Relaxed structures: Pm-3m KMgF3(110) on Pm-3m ScF3(110)

1 cell of KMgF3(110) on 1 of ScF3(110), with [001] along [001]; the film is strained by +2.1% and +2.1% in the plane and −1.1% along its normal. The learned potential PET-MAD placed the film on the substrate, for up to three pairs of terminations. DFT then relaxed up to 6 Å on each side of the interface, with the rest of the substrate held and the rest of the film rigid, and the same atoms of each slab alone.

The interface (42 F, 7 K, 7 Mg and 7 Sc atoms), relaxed in r2SCAN+rVV10:
63
Lattice="4.0316 0 0 0 5.7015 0 0 0 53.76" pbc="T T F"
F 0 0.717 7.213
Sc 0.005 0.013 8.9
F 2.02 5.467 8.93
F 4.031 4.084 10.132
F 0.001 1.382 10.305
Sc 0.003 2.854 11.691
F 2.018 2.851 11.717
F 0 1.425 13.108
F 0 4.276 13.108
Sc 0 0 14.533
F 2.016 0 14.533
F 0 1.425 15.959
F 0 4.276 15.959
Sc 0 2.851 17.384
F 2.016 2.851 17.384
F 0 1.425 18.809
F 0 4.276 18.809
Sc 0 0 20.235
F 2.016 0 20.235
F 0 1.425 21.66
F 0 4.276 21.66
Sc 0.001 2.851 23.081
F 2.017 2.851 23.077
F 0.002 1.423 24.495
F 0.002 4.279 24.495
Sc 0.003 0 25.921
F 2.019 0 25.99
F 0.004 1.365 27.386
F 0.003 4.337 27.385
Mg 0.004 2.851 28.724
K 2.02 0.001 28.831
F 2.02 2.851 28.792
F 0.004 1.417 30.133
F 0.004 4.285 30.133
Mg 0.005 0 31.536
F 2.02 0 31.538
K 2.02 2.851 31.521
F 0.005 1.427 32.915
F 0.005 4.274 32.915
K 2.021 0 34.305
Mg 0.005 2.851 34.305
F 2.021 2.851 34.305
F 0.005 1.425 35.686
F 0.005 4.276 35.686
Mg 0.005 0 37.067
F 2.021 0 37.067
K 2.021 2.851 37.067
F 0.005 1.425 38.447
F 0.005 4.276 38.447
K 2.021 0 39.828
Mg 0.005 2.851 39.828
F 2.021 2.851 39.828
F 0.005 1.425 41.209
F 0.005 4.276 41.209
F 2.021 0.014 42.607
K 2.021 2.81 42.577
Mg 0.006 5.69 42.61
F 0.004 4.169 43.846
F 0.004 1.284 44.146
Mg 0.005 2.9 45.283
F 2.021 2.643 45.37
K 2.019 5.528 45.553
F 0.002 4.265 46.558

The strained slab of Pm-3m KMgF3(110) alone (21 F, 7 K and 7 Mg atoms), relaxed in r2SCAN+rVV10:
35
Lattice="4.0316 0 0 0 5.7015 0 0 0 32" pbc="T T F"
F 0.007 4.272 6.525
K 2.023 5.528 7.488
F 2.023 2.64 7.702
Mg 0.008 2.892 7.777
F 0.008 1.257 8.883
F 0.008 4.132 9.242
F 2.024 0.005 10.444
Mg 0.008 5.687 10.439
K 2.024 2.814 10.484
F 0.009 1.464 11.786
F 0.009 4.32 11.897
K 2.025 0 13.23
Mg 0.009 2.851 13.23
F 2.025 2.851 13.23
F 0.009 1.426 14.61
F 0.009 4.276 14.61
Mg 0.009 0 15.991
F 2.025 0 15.991
K 2.025 2.851 15.991
F 0.009 1.426 17.372
F 0.009 4.276 17.372
K 2.025 0 18.752
Mg 0.009 2.851 18.752
F 2.025 2.851 18.752
F 0.009 1.426 20.133
F 0.009 4.276 20.133
F 2.025 0.015 21.531
K 2.026 2.81 21.501
Mg 0.01 5.69 21.534
F 0.008 4.169 22.771
F 0.008 1.284 23.071
Mg 0.009 2.9 24.207
F 2.025 2.643 24.294
K 2.023 5.528 24.478
F 0.006 4.265 25.482
